Relaxed surfaces of Ti3ZnCu2Ga6 (P4/mmm)

Miller indices refer to the conventional cell with roughly a = 3.9 Å, c = 11.4 Å. A slab's termination, or an adsorbate's site, needn't be the most stable one. Unless it was free, the lattice is the bulk crystal's, which may come from another functional.

A (113) slab with OH added as an adsorbate (16 Cu, 48 Ga, 1 H, 1 O, 24 Ti and 8 Zn atoms), relaxed in RPBE with the first 48 atoms held:
98
Lattice="11.2848 0 0 2.8212 14.3402 0 0 0 21.6151" pbc="T T F"
Ga 1.39 6.882 5.875
Ga 4.252 6.882 5.875
Ga 7.033 6.882 5.875
Ga 9.894 6.882 5.875
Zn 2.821 9.298 5.867
Zn 8.464 9.298 5.867
Ga 4.208 11.708 5.94
Ga 7.077 11.708 5.94
Ga 9.851 11.708 5.94
Ga 12.719 11.708 5.94
Ga 1.446 2.087 5.978
Ga 4.197 2.087 5.978
Ga 7.088 2.087 5.978
Ga 9.839 2.087 5.978
Cu 5.642 4.548 6.116
Cu 11.285 4.548 6.116
Cu 5.642 14.089 6.093
Cu 11.285 14.089 6.093
Ti 2.821 4.503 6.26
Ti 8.464 4.503 6.26
Ti 5.642 9.331 6.321
Ti 11.285 9.331 6.321
Ti 2.821 14.072 6.394
Ti 8.464 14.072 6.394
Ti 5.642 2.961 8.289
Ti 11.285 2.961 8.289
Ti 5.642 12.536 8.279
Ti 11.285 12.536 8.279
Ga 1.416 5.307 8.365
Ga 4.226 5.307 8.365
Ga 7.059 5.307 8.365
Ga 9.868 5.307 8.365
Zn 5.642 7.648 8.378
Zn 11.285 7.648 8.378
Ga 4.196 10.146 8.448
Ga 7.089 10.146 8.448
Ga 9.838 10.146 8.448
Ga 12.731 10.146 8.448
Ga 1.44 0.589 8.472
Ga 4.202 0.589 8.472
Ga 7.082 0.589 8.472
Ga 9.845 0.589 8.472
Cu 2.821 2.89 8.458
Cu 8.464 2.89 8.458
Ti 2.821 7.724 8.469
Ti 8.464 7.724 8.469
Cu 2.821 12.421 8.463
Cu 8.464 12.421 8.463
Ti 5.641 5.971 10.644
Ti 11.282 5.977 10.65
Cu 11.284 10.811 10.648
Ga 4.253 13.11 10.619
Ga 7.026 13.11 10.622
Ga 9.903 13.11 10.637
Ga 12.66 13.109 10.635
Cu 5.639 1.276 10.654
Cu 11.286 1.274 10.651
Ga 1.369 3.549 10.662
Ga 4.263 3.544 10.661
Ga 7.016 3.545 10.66
Ga 9.91 3.552 10.658
Zn 2.819 6.053 10.727
Zn 8.463 6.055 10.727
Ga 9.879 8.386 10.732
Ga 12.685 8.386 10.731
Cu 5.64 10.777 10.697
Ti 2.816 1.158 10.831
Ti 8.464 1.161 10.838
Ga 4.271 8.413 10.814
Ga 7.01 8.415 10.814
Ti 2.808 10.742 10.826
Ti 8.473 10.743 10.823
Ti 2.808 13.958 12.709
Ti 8.47 13.959 12.713
Ti 2.812 4.345 12.784
Ti 8.468 4.348 12.782
Ti 11.282 9.178 12.835
Cu 2.774 9.114 12.952
Cu 8.506 9.118 12.952
Cu 11.283 13.933 13.034
Cu 5.64 13.958 13.04
Ga 4.158 6.724 13.139
Ga 7.122 6.725 13.146
Ga 9.912 11.597 13.142
Ga 12.649 11.6 13.135
Ga 4.276 11.669 13.056
Ga 7.005 11.666 13.056
Ga 1.379 1.971 13.174
Ga 4.25 1.966 13.183
Ga 7.028 1.975 13.173
Ga 9.904 1.979 13.167
Ga 1.414 6.793 13.24
Ga 9.866 6.798 13.238
Zn 5.641 4.359 13.26
Zn 11.285 4.388 13.264
Ti 5.639 9.148 13.256
O 5.635 9.166 15.063
H 5.634 8.823 15.964

A (113) slab with OH added as an adsorbate (16 Cu, 48 Ga, 1 H, 1 O, 24 Ti and 8 Zn atoms), relaxed in RPBE with the first 48 atoms held:
98
Lattice="11.2848 0 0 2.8212 14.3402 0 0 0 21.6151" pbc="T T F"
Ga 1.39 6.882 5.875
Ga 4.252 6.882 5.875
Ga 7.033 6.882 5.875
Ga 9.894 6.882 5.875
Zn 2.821 9.298 5.867
Zn 8.464 9.298 5.867
Ga 4.208 11.708 5.94
Ga 7.077 11.708 5.94
Ga 9.851 11.708 5.94
Ga 12.719 11.708 5.94
Ga 1.446 2.087 5.978
Ga 4.197 2.087 5.978
Ga 7.088 2.087 5.978
Ga 9.839 2.087 5.978
Cu 5.642 4.548 6.116
Cu 11.285 4.548 6.116
Cu 5.642 14.089 6.093
Cu 11.285 14.089 6.093
Ti 2.821 4.503 6.26
Ti 8.464 4.503 6.26
Ti 5.642 9.331 6.321
Ti 11.285 9.331 6.321
Ti 2.821 14.072 6.394
Ti 8.464 14.072 6.394
Ti 5.642 2.961 8.289
Ti 11.285 2.961 8.289
Ti 5.642 12.536 8.279
Ti 11.285 12.536 8.279
Ga 1.416 5.307 8.365
Ga 4.226 5.307 8.365
Ga 7.059 5.307 8.365
Ga 9.868 5.307 8.365
Zn 5.642 7.648 8.378
Zn 11.285 7.648 8.378
Ga 4.196 10.146 8.448
Ga 7.089 10.146 8.448
Ga 9.838 10.146 8.448
Ga 12.731 10.146 8.448
Ga 1.44 0.589 8.472
Ga 4.202 0.589 8.472
Ga 7.082 0.589 8.472
Ga 9.845 0.589 8.472
Cu 2.821 2.89 8.458
Cu 8.464 2.89 8.458
Ti 2.821 7.724 8.469
Ti 8.464 7.724 8.469
Cu 2.821 12.421 8.463
Cu 8.464 12.421 8.463
Cu 11.3 1.281 10.648
Ti 5.645 5.977 10.644
Ti 11.285 5.983 10.646
Cu 5.633 10.8 10.628
Cu 11.29 10.806 10.631
Ga 4.23 13.122 10.62
Ga 9.852 13.168 10.635
Cu 5.654 1.25 10.676
Ga 7.013 3.544 10.664
Ga 1.37 3.564 10.657
Ga 4.272 3.559 10.654
Ga 9.91 3.561 10.665
Zn 2.822 6.047 10.737
Zn 8.464 6.054 10.745
Ga 4.228 8.377 10.74
Ga 12.691 8.392 10.738
Ga 6.996 13.117 10.735
Ga 12.641 13.092 10.65
Ti 2.826 1.194 10.79
Ti 8.486 1.175 10.822
Ga 7.042 8.407 10.75
Ga 9.871 8.396 10.753
Ti 2.836 10.734 10.832
Ti 8.47 10.772 10.858
Ti 2.775 13.957 12.722
Ti 2.812 4.353 12.785
Ti 8.451 4.351 12.796
Ti 5.59 9.149 12.855
Ti 11.304 9.15 12.853
Ga 10.084 11.563 12.947
Ti 8.42 13.891 12.911
Cu 5.438 14.034 12.912
Cu 2.805 9.138 12.996
Cu 8.467 9.081 13.021
Cu 11.281 13.94 12.982
Ga 4.251 1.993 13.1
Ga 4.298 11.645 13.119
Ga 1.349 2.005 13.165
Ga 7.019 1.961 13.163
Ga 9.881 1.99 13.174
Zn 5.636 4.388 13.24
Ga 1.43 6.792 13.239
Ga 4.19 6.785 13.248
Ga 7.062 6.795 13.24
Ga 9.843 6.792 13.246
Ga 7.042 11.326 13.177
Ga 12.731 11.565 13.167
Zn 11.273 4.399 13.261
O 7.724 12.915 14.482
H 7.014 13.244 15.062

A (113) slab (16 Cu, 48 Ga, 24 Ti and 8 Zn atoms), relaxed in RPBE with the first 48 atoms held:
96
Lattice="11.2848 0 0 2.8212 14.3402 0 0 0 21.6151" pbc="T T F"
Ga 1.39 6.882 5.875
Ga 4.252 6.882 5.875
Ga 7.033 6.882 5.875
Ga 9.894 6.882 5.875
Zn 2.821 9.298 5.867
Zn 8.464 9.298 5.867
Ga 4.208 11.708 5.94
Ga 7.077 11.708 5.94
Ga 9.851 11.708 5.94
Ga 12.719 11.708 5.94
Ga 1.446 2.087 5.978
Ga 4.197 2.087 5.978
Ga 7.088 2.087 5.978
Ga 9.839 2.087 5.978
Cu 5.642 4.548 6.116
Cu 11.285 4.548 6.116
Cu 5.642 14.089 6.093
Cu 11.285 14.089 6.093
Ti 2.821 4.503 6.26
Ti 8.464 4.503 6.26
Ti 5.642 9.331 6.321
Ti 11.285 9.331 6.321
Ti 2.821 14.072 6.394
Ti 8.464 14.072 6.394
Ti 5.642 2.961 8.289
Ti 11.285 2.961 8.289
Ti 5.642 12.536 8.279
Ti 11.285 12.536 8.279
Ga 1.416 5.307 8.365
Ga 4.226 5.307 8.365
Ga 7.059 5.307 8.365
Ga 9.868 5.307 8.365
Zn 5.642 7.648 8.378
Zn 11.285 7.648 8.378
Ga 4.196 10.146 8.448
Ga 7.089 10.146 8.448
Ga 9.838 10.146 8.448
Ga 12.731 10.146 8.448
Ga 1.44 0.589 8.472
Ga 4.202 0.589 8.472
Ga 7.082 0.589 8.472
Ga 9.845 0.589 8.472
Cu 2.821 2.89 8.458
Cu 8.464 2.89 8.458
Ti 2.821 7.724 8.469
Ti 8.464 7.724 8.469
Cu 2.821 12.421 8.463
Cu 8.464 12.421 8.463
Ti 5.64 5.974 10.647
Ti 11.283 5.974 10.646
Ga 4.258 13.108 10.643
Ga 7.021 13.108 10.644
Ga 9.9 13.109 10.644
Ga 12.664 13.11 10.644
Cu 5.64 1.279 10.654
Cu 11.285 1.278 10.653
Ga 1.372 3.552 10.67
Ga 4.264 3.554 10.666
Ga 7.015 3.553 10.668
Ga 9.907 3.553 10.667
Zn 2.82 6.049 10.74
Zn 8.464 6.049 10.74
Cu 5.64 10.806 10.662
Cu 11.283 10.809 10.657
Ti 2.818 1.162 10.837
Ti 8.46 1.162 10.837
Ga 4.236 8.39 10.753
Ga 7.045 8.391 10.752
Ga 9.879 8.391 10.752
Ga 12.687 8.392 10.751
Ti 2.817 10.738 10.828
Ti 8.461 10.738 10.828
Ti 2.821 13.964 12.721
Ti 8.461 13.963 12.721
Ti 2.82 4.37 12.795
Ti 8.462 4.369 12.794
Ti 5.642 9.193 12.857
Ti 11.285 9.193 12.856
Cu 2.821 9.155 13.002
Cu 8.465 9.154 13.001
Cu 11.284 13.949 13.025
Cu 5.642 13.952 13.03
Ga 4.266 11.61 13.141
Ga 7.014 11.614 13.136
Ga 9.907 11.607 13.139
Ga 12.657 11.613 13.137
Ga 1.386 1.991 13.176
Ga 4.255 1.989 13.172
Ga 7.027 1.989 13.171
Ga 9.897 1.988 13.177
Ga 1.433 6.814 13.244
Ga 4.208 6.819 13.238
Ga 7.076 6.815 13.241
Ga 9.852 6.816 13.242
Zn 5.643 4.397 13.257
Zn 11.285 4.399 13.256
